Relaxed structures from a DFT study of Zn on Si's site next to a vacancy of Si in Si (Fd-3m)

They can include metastable forms, forms that only their symmetry keeps from distorting, and reference structures, such as a clean host or a free molecule. Many lattices were held, and may come from another functional. Learned potentials proposed many of the starting structures, and made any amorphous part.

A supercell with the defect (214 Si and 1 Zn atoms), relaxed in r2SCAN:
215
Lattice="16.3327 0 0 0 0 16.3327 0 -16.3327 0" pbc="T T T"
Si 0.68 -15.652 0.684
Si 6.121 -15.652 0.684
Si 11.572 -15.653 0.675
Si 3.401 -12.932 0.687
Si 8.849 -12.927 0.679
Si 14.295 -12.934 0.678
Si 0.681 -10.212 0.683
Si 6.127 -10.206 0.679
Si 11.576 -10.197 0.673
Si 3.406 -7.484 0.679
Si 8.854 -7.478 0.673
Si 14.301 -7.457 0.652
Si 0.68 -4.761 0.675
Si 6.136 -4.757 0.673
Si 11.586 -4.747 0.653
Si 3.399 -2.038 0.678
Si 8.876 -2.032 0.652
Si 14.296 -2.037 0.67
Si 10.207 -14.293 2.041
Si 15.652 -14.293 2.046
Si 7.484 -11.57 2.043
Si 12.93 -11.566 2.038
Si 4.763 -8.848 2.043
Si 10.21 -8.843 2.037
Si 15.647 -8.838 2.033
Si 2.04 -6.126 2.041
Si 7.49 -6.122 2.037
Si 12.935 -6.113 2.024
Si 4.767 -3.403 2.038
Si 10.22 -3.398 2.024
Si 15.653 -3.398 2.037
Si 2.04 -0.681 2.046
Si 7.495 -0.686 2.033
Si 12.935 -0.68 2.037
Si 4.757 -14.298 2.052
Si 2.035 -11.576 2.052
Si 3.392 -15.657 3.42
Si 8.844 -15.652 3.406
Si 14.291 -15.657 3.407
Si 0.676 -12.941 3.42
Si 6.121 -12.932 3.406
Si 11.572 -12.929 3.402
Si 3.401 -10.212 3.406
Si 8.848 -10.206 3.401
Si 14.298 -10.216 3.411
Si 0.681 -7.489 3.406
Si 6.127 -7.485 3.401
Si 11.576 -7.479 3.392
Si 3.404 -4.761 3.402
Si 8.854 -4.757 3.392
Si 14.292 -4.761 3.398
Si 0.676 -2.042 3.407
Si 6.117 -2.035 3.411
Si 11.572 -2.041 3.398
Si 2.025 -14.308 4.791
Si 7.476 -14.298 4.771
Si 12.932 -14.294 4.769
Si 4.757 -11.576 4.771
Si 10.206 -11.57 4.765
Si 15.643 -11.597 4.792
Si 2.035 -8.857 4.771
Si 7.484 -8.849 4.765
Si 12.93 -8.843 4.76
Si 4.763 -6.127 4.765
Si 10.21 -6.122 4.757
Si 15.649 -6.121 4.766
Si 2.039 -3.401 4.769
Si 7.49 -3.403 4.76
Si 12.931 -3.402 4.76
Si 4.735 -0.69 4.792
Si 10.212 -0.684 4.766
Si 15.648 -0.685 4.774
Si 6.108 -15.657 6.136
Si 11.572 -15.648 6.129
Si 3.393 -12.94 6.134
Si 8.841 -12.932 6.127
Si 0.676 -10.225 6.136
Si 6.121 -10.212 6.127
Si 11.572 -10.208 6.124
Si 3.401 -7.492 6.127
Si 8.849 -7.484 6.122
Si 14.295 -7.484 6.129
Si 0.685 -4.761 6.129
Si 6.125 -4.761 6.123
Si 11.572 -4.761 6.123
Si 8.849 -2.038 6.129
Si 14.285 -2.048 6.132
Si 0.661 -15.672 6.165
Si 14.29 -12.98 6.175
Si 3.353 -2.043 6.175
Si 4.737 -14.308 7.503
Si 10.207 -14.293 7.488
Si 2.025 -11.596 7.503
Si 7.476 -11.576 7.492
Si 12.932 -11.574 7.488
Si 4.757 -8.857 7.492
Si 15.652 -8.852 7.488
Si 10.208 -8.847 7.488
Si 2.04 -6.126 7.488
Si 7.486 -6.126 7.488
Si 12.927 -6.12 7.488
Si 4.759 -3.401 7.488
Si 10.213 -3.406 7.488
Si 15.65 -3.401 7.5
Si 7.481 -0.681 7.488
Si 12.932 -0.683 7.5
Si 15.615 -14.388 7.583
Si 1.945 -0.718 7.583
Si 8.843 -15.653 8.847
Si 11.572 -12.934 8.843
Si 8.844 -10.211 8.846
Si 0.68 -7.49 8.847
Si 6.122 -7.489 8.846
Si 11.572 -7.48 8.848
Si 3.399 -4.761 8.843
Si 8.853 -4.761 8.848
Si 14.295 -4.749 8.848
Si 11.584 -2.038 8.848
Si 3.363 -15.672 8.867
Si 0.661 -12.97 8.867
Si 6.108 -12.941 8.851
Si 3.392 -10.225 8.851
Si 14.291 -10.212 8.851
Si 6.121 -2.042 8.851
Si 14.292 -15.808 9.003
Si 0.525 -2.041 9.003
Si 1.945 -14.388 10.245
Si 7.481 -14.293 10.208
Si 12.932 -14.305 10.211
Si 4.736 -11.597 10.217
Si 10.212 -11.571 10.211
Si 15.648 -11.579 10.212
Si 2.04 -8.852 10.208
Si 7.495 -8.838 10.214
Si 12.935 -8.842 10.207
Si 4.762 -6.121 10.211
Si 10.259 -6.074 10.206
Si 15.659 -6.118 10.201
Si 2.028 -3.401 10.21
Si 7.491 -3.398 10.207
Si 13.087 -3.246 10.208
Si 4.754 -0.685 10.212
Si 10.215 -0.674 10.201
Zn 14.972 -1.361 10.888
Si 11.667 -4.666 11.531
Si 0.525 -15.808 11.568
Si 6.121 -15.657 11.569
Si 11.584 -15.654 11.566
Si 3.353 -12.98 11.57
Si 8.849 -12.934 11.565
Si 14.285 -12.937 11.575
Si 0.676 -10.212 11.569
Si 6.117 -10.216 11.563
Si 11.572 -10.203 11.568
Si 3.399 -7.484 11.565
Si 8.876 -7.457 11.559
Si 14.296 -7.475 11.564
Si 6.13 -4.761 11.568
Si 0.679 -4.749 11.565
Si 3.396 -2.048 11.575
Si 8.858 -2.037 11.564
Si 15.652 -3.246 12.774
Si 13.087 -0.681 12.774
Si 4.758 -14.294 12.928
Si 10.213 -14.294 12.934
Si 15.649 -14.305 12.928
Si 2.039 -11.574 12.928
Si 7.49 -11.566 12.93
Si 12.931 -11.565 12.929
Si 4.767 -8.843 12.93
Si 10.22 -8.83 12.925
Si 15.653 -8.842 12.925
Si 2.039 -6.12 12.934
Si 7.503 -6.113 12.925
Si 12.95 -6.084 12.91
Si 4.768 -3.402 12.929
Si 10.248 -3.383 12.91
Si 2.027 -0.683 12.928
Si 7.49 -0.68 12.925
Si 14.329 -4.667 14.194
Si 11.666 -2.004 14.194
Si 8.853 -15.653 14.288
Si 14.294 -15.654 14.276
Si 3.398 -15.648 14.288
Si 0.685 -12.935 14.288
Si 6.125 -12.929 14.289
Si 11.571 -12.928 14.289
Si 3.404 -10.208 14.289
Si 8.854 -10.197 14.284
Si 14.292 -10.203 14.289
Si 0.68 -7.48 14.288
Si 6.136 -7.479 14.284
Si 11.586 -7.458 14.274
Si 3.405 -4.761 14.289
Si 8.874 -4.747 14.274
Si 0.679 -2.038 14.276
Si 6.13 -2.041 14.289
Si 12.926 -14.294 15.648
Si 10.21 -11.562 15.65
Si 15.649 -11.571 15.648
Si 7.49 -8.843 15.65
Si 12.935 -8.83 15.641
Si 4.771 -6.122 15.65
Si 10.218 -6.115 15.642
Si 15.654 -6.074 15.602
Si 2.039 -3.406 15.647
Si 7.503 -3.398 15.641
Si 12.95 -3.383 15.612
Si 4.762 -0.684 15.648
Si 10.259 -0.679 15.602
Si 15.659 -0.674 15.645
Si 2.04 -14.293 15.653
Si 7.486 -14.293 15.653
Si 4.763 -11.57 15.655
Si 2.04 -8.847 15.653
